Relaxed structures: R-3 ZnTiO3(0001) on P63/mmc MoSe2(0001)

3 cells of ZnTiO3(0001) on 7 of MoSe2(0001), with [10-10] along [5-4-10]; the film is strained by −0.3% and −0.3% in the plane and +0.3% along its normal. The learned potential PET-MAD placed the film on the substrate, for up to three pairs of terminations. DFT then relaxed up to 6 Å on each side of the interface, with the rest of the substrate held and the rest of the film rigid, and the same atoms of each slab alone.

The interface (28 Mo, 72 O, 56 Se, 24 Ti and 24 Zn atoms), relaxed in r2SCAN+rVV10:
204
Lattice="-1.655 8.5995 0 -6.6199 -5.733 0 0 0 56" pbc="T T F"
Se -6.615 -1.911 6.839
Se -3.305 -1.911 6.839
Se -4.96 0.955 6.839
Se -1.65 0.955 6.839
Se -6.615 3.822 6.839
Se -3.305 3.822 6.839
Se -1.65 6.688 6.839
Mo -6.617 -3.823 8.494
Mo -4.962 -0.956 8.494
Mo -1.652 -0.956 8.494
Mo -6.617 1.91 8.494
Mo -3.307 1.91 8.494
Mo -4.962 4.777 8.494
Mo -1.652 4.777 8.494
Se -6.617 -1.912 10.143
Se -3.307 -1.912 10.143
Se -4.962 0.954 10.143
Se -1.653 0.954 10.143
Se -6.617 3.821 10.143
Se -3.308 3.821 10.143
Se -1.653 6.687 10.143
Se -6.62 -3.822 13.428
Se -4.965 -0.955 13.428
Se -1.655 -0.956 13.428
Se -6.62 1.911 13.428
Se -3.31 1.911 13.428
Se -4.965 4.777 13.428
Se -1.655 4.777 13.428
Mo -6.62 -1.911 15.087
Mo -3.31 -1.911 15.087
Mo -4.965 0.956 15.087
Mo -1.655 0.955 15.087
Mo -6.62 3.822 15.087
Mo -3.31 3.822 15.087
Mo -1.655 6.689 15.087
Se -6.62 -3.822 16.746
Se -4.965 -0.955 16.746
Se -1.655 -0.956 16.746
Se -6.62 1.911 16.746
Se -3.31 1.911 16.746
Se -4.965 4.777 16.746
Se -1.655 4.777 16.746
Se -6.62 -1.911 19.991
Se -3.31 -1.911 19.991
Se -4.965 0.956 19.991
Se -1.655 0.955 19.991
Se -6.62 3.822 19.991
Se -3.31 3.822 19.991
Se -1.655 6.689 19.991
Mo -6.62 -3.822 21.65
Mo -4.965 -0.955 21.65
Mo -1.655 -0.956 21.65
Mo -6.62 1.911 21.65
Mo -3.31 1.911 21.65
Mo -4.965 4.777 21.65
Mo -1.655 4.777 21.65
Se -6.62 -1.911 23.309
Se -3.31 -1.911 23.309
Se -4.965 0.956 23.309
Se -1.655 0.955 23.309
Se -6.62 3.822 23.309
Se -3.31 3.822 23.309
Se -1.655 6.689 23.309
Se -6.61 -3.823 26.518
Se -4.947 -0.958 26.524
Se -1.644 -0.956 26.541
Se -6.616 1.904 26.525
Se -3.301 1.919 26.525
Se -4.954 4.776 26.538
Se -1.643 4.778 26.541
Mo -6.597 -1.921 28.181
Mo -3.305 -1.912 28.194
Mo -4.954 0.954 28.18
Mo -1.645 0.968 28.181
Mo -6.621 3.815 28.179
Mo -3.3 3.816 28.195
Mo -1.64 6.689 28.198
Se -6.609 -3.824 29.85
Se -4.949 -0.953 29.841
Se -1.652 -0.938 29.843
Se -6.607 1.908 29.841
Se -3.304 1.914 29.842
Se -4.969 4.765 29.845
Se -1.626 4.768 29.844
Zn -7.229 -1.041 32.504
Zn -2.199 -0.112 32.492
Zn -5.519 3.774 32.519
O -5.127 -3.483 32.867
O -2.805 -1.852 32.868
O -5.433 -0.642 32.913
O -0.409 0.314 32.867
O -3.446 1.239 32.906
O -6.071 2.015 32.913
O -1.136 2.928 32.869
O -3.707 4.121 32.867
O -1.814 6.088 32.874
Ti -4.437 -1.989 33.729
Ti -7.733 1.843 33.731
Ti -2.778 2.767 33.728
Ti -6.639 -3.898 34.175
Ti -4.985 0.868 34.186
Ti -3.322 5.651 34.17
O -4.992 5.472 35.048
O -5.956 -2.383 35.066
O -4.002 -0.492 35.069
O -6.651 0.71 35.072
O -1.677 1.658 35.065
O -4.29 2.402 35.066
O -7.315 3.347 35.064
O -2.341 4.299 35.051
O -2.651 7.184 35.052
Zn -7.188 -1.036 35.92
Zn -2.225 -0.081 35.92
Zn -5.533 3.739 35.92
Zn -4.43 -1.993 36.655
Zn -7.74 1.829 36.655
Zn -2.774 2.785 36.654
O -4.965 -3.749 37.486
O -2.641 -1.578 37.487
O -5.684 -0.653 37.489
O -0.719 0.302 37.489
O -3.31 1.029 37.486
O -5.951 2.244 37.487
O -0.986 3.2 37.487
O -4.029 4.124 37.489
O -1.655 5.806 37.486
Ti -6.636 -3.904 38.312
Ti -4.981 0.874 38.312
Ti -3.326 5.651 38.312
Ti -7.188 -1.038 38.866
Ti -2.223 -0.082 38.866
Ti -5.533 3.74 38.866
O -6.218 -2.409 39.691
O -3.896 -0.235 39.693
O -6.486 0.488 39.691
O -1.521 1.444 39.691
O -4.563 2.369 39.691
O -7.206 3.587 39.693
O -2.241 4.542 39.693
O -4.831 5.266 39.691
O -2.908 7.146 39.691
Zn -4.43 -1.993 40.527
Zn -7.74 1.829 40.527
Zn -2.775 2.785 40.527
Zn -6.636 -3.904 41.275
Zn -4.981 0.874 41.275
Zn -3.326 5.651 41.275
O -4.848 -3.489 42.111
O -2.925 -1.609 42.112
O -5.516 -0.882 42.109
O -0.551 0.073 42.109
O -3.193 1.289 42.111
O -6.235 2.213 42.112
O -1.27 3.169 42.112
O -3.861 3.895 42.109
O -1.538 6.066 42.111
Ti -7.188 -1.038 42.936
Ti -2.223 -0.082 42.936
Ti -5.533 3.74 42.936
Ti -4.43 -1.993 43.49
Ti -7.74 1.829 43.49
Ti -2.775 2.784 43.49
O -6.102 -2.146 44.316
O -3.728 -0.468 44.314
O -6.77 0.458 44.315
O -1.805 1.413 44.315
O -4.447 2.631 44.316
O -7.038 3.355 44.314
O -2.073 4.31 44.314
O -5.115 5.235 44.315
O -2.792 7.409 44.316
Zn -6.636 -3.904 45.16
Zn -4.981 0.874 45.16
Zn -3.326 5.651 45.16
Zn -7.185 -1.038 45.875
Zn -2.22 -0.083 45.875
Zn -5.53 3.74 45.875
O -5.106 -3.526 46.741
O -2.761 -1.817 46.738
O -5.413 -0.639 46.738
O -0.448 0.316 46.738
O -3.451 1.252 46.741
O -6.071 2.005 46.738
O -1.106 2.96 46.738
O -3.758 4.138 46.738
O -1.796 6.029 46.741
Ti -4.427 -1.992 47.609
Ti -7.737 1.83 47.609
Ti -2.772 2.785 47.609
Ti -6.633 -3.903 48.096
Ti -4.978 0.874 48.096
Ti -3.323 5.652 48.096
O -5.939 -2.403 48.925
O -4.026 -0.48 48.923
O -6.626 0.729 48.926
O -1.661 1.684 48.926
O -4.284 2.375 48.925
O -7.336 3.342 48.923
O -2.371 4.298 48.923
O -4.971 5.506 48.926
O -2.629 7.152 48.925
Zn -7.186 -1.035 49.163
Zn -2.221 -0.079 49.163
Zn -5.531 3.743 49.163

The strained slab of R-3 ZnTiO3(0001) alone (72 O, 24 Ti and 24 Zn atoms), relaxed in r2SCAN+rVV10:
120
Lattice="-1.655 8.5995 0 -6.6199 -5.733 0 0 0 30.24" pbc="T T F"
Zn -7.187 -1.038 6.855
Zn -2.222 -0.083 6.855
Zn -5.532 3.739 6.855
O -5.124 -3.495 7.094
O -2.782 -1.845 7.094
O -5.382 -0.642 7.095
O -0.417 0.314 7.094
O -3.469 1.283 7.094
O -6.092 1.977 7.095
O -1.127 2.932 7.095
O -3.727 4.136 7.095
O -1.814 6.06 7.095
Ti -4.429 -1.994 7.924
Ti -7.739 1.829 7.924
Ti -2.775 2.783 7.924
Ti -6.636 -3.904 8.401
Ti -4.981 0.872 8.401
Ti -3.325 5.65 8.401
O -5.955 -2.372 9.276
O -3.993 -0.483 9.276
O -6.648 0.696 9.276
O -1.683 1.651 9.276
O -4.3 2.406 9.276
O -7.303 3.339 9.276
O -2.338 4.295 9.276
O -4.993 5.473 9.276
O -2.645 7.183 9.276
Zn -7.187 -1.038 10.152
Zn -2.222 -0.083 10.152
Zn -5.532 3.739 10.152
Zn -4.429 -1.994 10.86
Zn -7.739 1.828 10.86
Zn -2.774 2.784 10.86
O -4.963 -3.75 11.705
O -2.64 -1.579 11.706
O -5.683 -0.655 11.707
O -0.718 0.301 11.707
O -3.308 1.027 11.705
O -5.95 2.243 11.706
O -0.985 3.199 11.706
O -4.028 4.123 11.707
O -1.653 5.805 11.705
Ti -6.635 -3.905 12.531
Ti -4.98 0.872 12.531
Ti -3.325 5.65 12.531
Ti -7.187 -1.039 13.085
Ti -2.222 -0.083 13.085
Ti -5.532 3.739 13.085
O -6.217 -2.41 13.91
O -3.895 -0.236 13.911
O -6.485 0.487 13.909
O -1.52 1.442 13.909
O -4.562 2.368 13.91
O -7.205 3.586 13.911
O -2.24 4.541 13.911
O -4.83 5.264 13.909
O -2.907 7.145 13.91
Zn -4.429 -1.994 14.746
Zn -7.739 1.828 14.746
Zn -2.774 2.783 14.746
Zn -6.635 -3.905 15.494
Zn -4.98 0.873 15.494
Zn -3.325 5.65 15.494
O -4.847 -3.49 16.33
O -2.924 -1.61 16.331
O -5.515 -0.884 16.328
O -0.55 0.072 16.328
O -3.192 1.288 16.33
O -6.234 2.212 16.331
O -1.269 3.167 16.331
O -3.86 3.894 16.328
O -1.537 6.065 16.33
Ti -7.187 -1.039 17.155
Ti -2.222 -0.083 17.155
Ti -5.532 3.739 17.155
Ti -4.429 -1.995 17.708
Ti -7.739 1.827 17.708
Ti -2.774 2.783 17.708
O -6.101 -2.147 18.535
O -3.726 -0.469 18.533
O -6.769 0.457 18.534
O -1.804 1.412 18.534
O -4.446 2.63 18.535
O -7.037 3.353 18.533
O -2.071 4.309 18.533
O -5.114 5.234 18.534
O -2.791 7.408 18.535
Zn -6.635 -3.905 19.379
Zn -4.98 0.872 19.379
Zn -3.325 5.65 19.379
Zn -7.184 -1.039 20.094
Zn -2.219 -0.084 20.094
Zn -5.529 3.738 20.094
O -5.105 -3.527 20.959
O -2.76 -1.818 20.957
O -5.412 -0.64 20.957
O -0.447 0.315 20.957
O -3.45 1.251 20.959
O -6.07 2.004 20.957
O -1.105 2.959 20.957
O -3.757 4.137 20.957
O -1.795 6.028 20.959
Ti -4.426 -1.994 21.828
Ti -7.736 1.828 21.828
Ti -2.771 2.784 21.828
Ti -6.632 -3.905 22.314
Ti -4.977 0.873 22.314
Ti -3.322 5.65 22.314
O -5.937 -2.404 23.143
O -4.025 -0.481 23.142
O -6.625 0.727 23.145
O -1.66 1.683 23.145
O -4.282 2.373 23.143
O -7.335 3.341 23.142
O -2.37 4.297 23.142
O -4.97 5.505 23.145
O -2.627 7.151 23.143
Zn -7.185 -1.036 23.382
Zn -2.22 -0.08 23.382
Zn -5.53 3.742 23.382
